Relaxed structures: Rh(111) on LaInO3(100) (orthorhombic perovskite structure)

The metal film is strained to fit the substrate, and the learned potential PET-MAD placed it. DFT then relaxed the substrate's upper half and the film's two nearest planes, with the rest of the film rigid.

The strained film alone (60 Rh atoms), relaxed in r2SCAN+rVV10:
60
Lattice="-8.2191 0 0 0 -11.4354 0 0 0 30.121" pbc="T T F"
Rh -7.854 -9.983 18.078
Rh -5.117 -9.986 18.079
Rh -2.375 -9.985 18.079
Rh -6.681 -7.734 18.067
Rh -3.949 -7.732 18.067
Rh -1.211 -7.729 18.067
Rh -5.721 -5.389 18.094
Rh -2.966 -5.397 18.09
Rh -0.227 -5.396 18.092
Rh -7.293 -3.139 18.071
Rh -4.547 -3.143 18.074
Rh -1.813 -3.139 18.066
Rh -6.2 -0.847 18.078
Rh -3.461 -0.847 18.079
Rh -0.72 -0.843 18.077
Rh -6.482 -9.25 20.232
Rh -3.74 -9.252 20.231
Rh -1.003 -9.249 20.231
Rh -8.107 -6.971 20.219
Rh -5.365 -6.973 20.219
Rh -2.631 -6.969 20.221
Rh -7.043 -4.671 20.237
Rh -4.304 -4.675 20.235
Rh -1.562 -4.673 20.236
Rh -5.933 -2.388 20.228
Rh -3.196 -2.391 20.225
Rh -0.456 -2.39 20.222
Rh -7.575 -0.105 20.226
Rh -4.835 -0.104 20.227
Rh -2.096 -0.105 20.223
Rh -6.224 -10.791 22.357
Rh -3.484 -10.791 22.357
Rh -0.745 -10.791 22.357
Rh -7.868 -8.504 22.357
Rh -5.128 -8.504 22.357
Rh -2.389 -8.504 22.357
Rh -6.772 -6.217 22.357
Rh -4.032 -6.217 22.357
Rh -1.293 -6.217 22.357
Rh -5.676 -3.93 22.357
Rh -2.936 -3.93 22.357
Rh -0.197 -3.93 22.357
Rh -7.32 -1.643 22.357
Rh -4.58 -1.643 22.357
Rh -1.841 -1.643 22.357
Rh -7.685 -10.029 24.544
Rh -4.946 -10.029 24.544
Rh -2.206 -10.029 24.544
Rh -6.589 -7.742 24.544
Rh -3.85 -7.742 24.544
Rh -1.11 -7.742 24.544
Rh -5.494 -5.455 24.544
Rh -2.754 -5.455 24.544
Rh -0.014 -5.455 24.544
Rh -7.137 -3.168 24.544
Rh -4.398 -3.168 24.544
Rh -1.658 -3.168 24.544
Rh -6.042 -0.88 24.544
Rh -3.302 -0.88 24.544
Rh -0.562 -0.88 24.544

The substrate's slab alone (16 In, 16 La and 48 O atoms), relaxed in r2SCAN+rVV10:
80
Lattice="-8.2191 0 0 0 -11.4354 0 0 0 30.121" pbc="T T F"
O -8.079 -9.486 5.5
O -4.254 -9.486 5.5
O -8.079 -3.768 5.5
O -4.254 -3.768 5.5
O -6.166 -6.365 6.036
O -6.166 -0.647 6.036
La -2.057 -8.707 6.146
La -2.057 -2.99 6.146
In -8.105 -11.347 6.436
In -4.227 -11.347 6.436
In -8.105 -5.63 6.436
In -4.227 -5.63 6.436
O -2.057 -11.037 6.503
La -6.167 -8.635 6.546
O -2.057 -5.319 6.503
La -6.167 -2.917 6.546
O -3.632 -7.405 7.494
O -0.48 -7.405 7.493
O -3.632 -1.688 7.494
O -0.48 -1.688 7.493
O -7.757 -10.372 8.28
O -4.57 -10.373 8.282
O -7.757 -4.654 8.28
O -4.57 -4.656 8.282
O -6.165 -7.901 9.017
La -2.056 -5.841 8.975
O -6.165 -2.184 9.017
La -2.056 -0.123 8.975
In -8.184 -8.552 9.303
In -4.146 -8.552 9.303
In -8.184 -2.834 9.303
In -4.146 -2.834 9.303
O -2.055 -9.176 9.425
O -2.055 -3.458 9.425
La -6.165 -11.344 9.751
La -6.165 -5.626 9.751
O -3.622 -6.837 10.513
O -0.487 -6.837 10.513
O -3.622 -1.119 10.513
O -0.487 -1.119 10.513
O -7.732 -9.695 11.127
O -4.597 -9.695 11.127
O -7.732 -3.978 11.127
O -4.597 -3.978 11.127
La -2.055 -8.485 11.89
La -2.055 -2.767 11.89
O -6.165 -6.317 12.215
O -6.165 -0.599 12.215
In -4.075 -11.411 12.337
In -0.036 -11.411 12.337
In -4.075 -5.693 12.337
In -0.036 -5.694 12.337
O -2.056 -10.761 12.623
O -2.056 -5.043 12.623
La -6.167 -8.701 12.666
La -6.167 -2.983 12.666
O -3.646 -7.513 13.36
O -0.459 -7.516 13.357
O -3.646 -1.795 13.36
O -0.459 -1.798 13.357
O -7.742 -10.264 14.145
O -4.59 -10.264 14.146
O -7.742 -4.546 14.145
O -4.59 -4.546 14.146
O -6.167 -8.179 15.138
La -2.059 -5.776 15.092
O -6.167 -2.461 15.138
La -2.059 -0.059 15.092
In -3.996 -8.488 15.204
In -0.119 -8.488 15.203
In -3.996 -2.771 15.204
In -0.119 -2.771 15.203
La -6.167 -5.849 15.493
La -6.167 -0.131 15.493
O -2.057 -9.224 15.603
O -2.057 -3.506 15.603
O -3.97 -6.627 16.14
O -0.145 -6.627 16.139
O -3.97 -0.909 16.14
O -0.145 -0.909 16.139

The strained film alone (60 Rh atoms), relaxed in r2SCAN+rVV10:
60
Lattice="-8.2191 0 0 0 -11.4354 0 0 0 30.121" pbc="T T F"
Rh -6.086 -9.912 18.497
Rh -3.346 -9.912 18.497
Rh -0.607 -9.912 18.497
Rh -7.73 -7.625 18.497
Rh -4.99 -7.625 18.497
Rh -2.251 -7.625 18.497
Rh -6.634 -5.338 18.497
Rh -3.894 -5.338 18.497
Rh -1.155 -5.338 18.497
Rh -5.538 -3.051 18.497
Rh -2.799 -3.051 18.497
Rh -0.059 -3.051 18.497
Rh -7.182 -0.764 18.497
Rh -4.442 -0.764 18.497
Rh -1.703 -0.764 18.497
Rh -7.469 -9.159 20.65
Rh -4.729 -9.159 20.65
Rh -1.989 -9.159 20.65
Rh -6.373 -6.872 20.65
Rh -3.633 -6.872 20.65
Rh -0.893 -6.872 20.65
Rh -8.017 -4.585 20.65
Rh -5.277 -4.585 20.65
Rh -2.537 -4.585 20.65
Rh -6.921 -2.298 20.65
Rh -4.181 -2.298 20.65
Rh -1.441 -2.298 20.65
Rh -5.825 -0.011 20.65
Rh -3.085 -0.011 20.65
Rh -0.346 -0.011 20.65
Rh -7.208 -10.693 22.789
Rh -4.468 -10.693 22.789
Rh -1.728 -10.693 22.789
Rh -6.112 -8.406 22.789
Rh -3.372 -8.406 22.789
Rh -0.633 -8.406 22.789
Rh -7.756 -6.119 22.789
Rh -5.016 -6.119 22.789
Rh -2.276 -6.119 22.789
Rh -6.66 -3.832 22.789
Rh -3.92 -3.832 22.789
Rh -1.181 -3.832 22.789
Rh -5.564 -1.545 22.789
Rh -2.824 -1.545 22.789
Rh -0.085 -1.545 22.789
Rh -5.929 -9.931 24.976
Rh -3.19 -9.931 24.976
Rh -0.45 -9.931 24.976
Rh -7.573 -7.643 24.976
Rh -4.833 -7.643 24.976
Rh -2.094 -7.643 24.976
Rh -6.477 -5.356 24.976
Rh -3.738 -5.356 24.976
Rh -0.998 -5.356 24.976
Rh -8.121 -3.069 24.976
Rh -5.381 -3.069 24.976
Rh -2.642 -3.069 24.976
Rh -7.025 -0.782 24.976
Rh -4.286 -0.782 24.976
Rh -1.546 -0.782 24.976
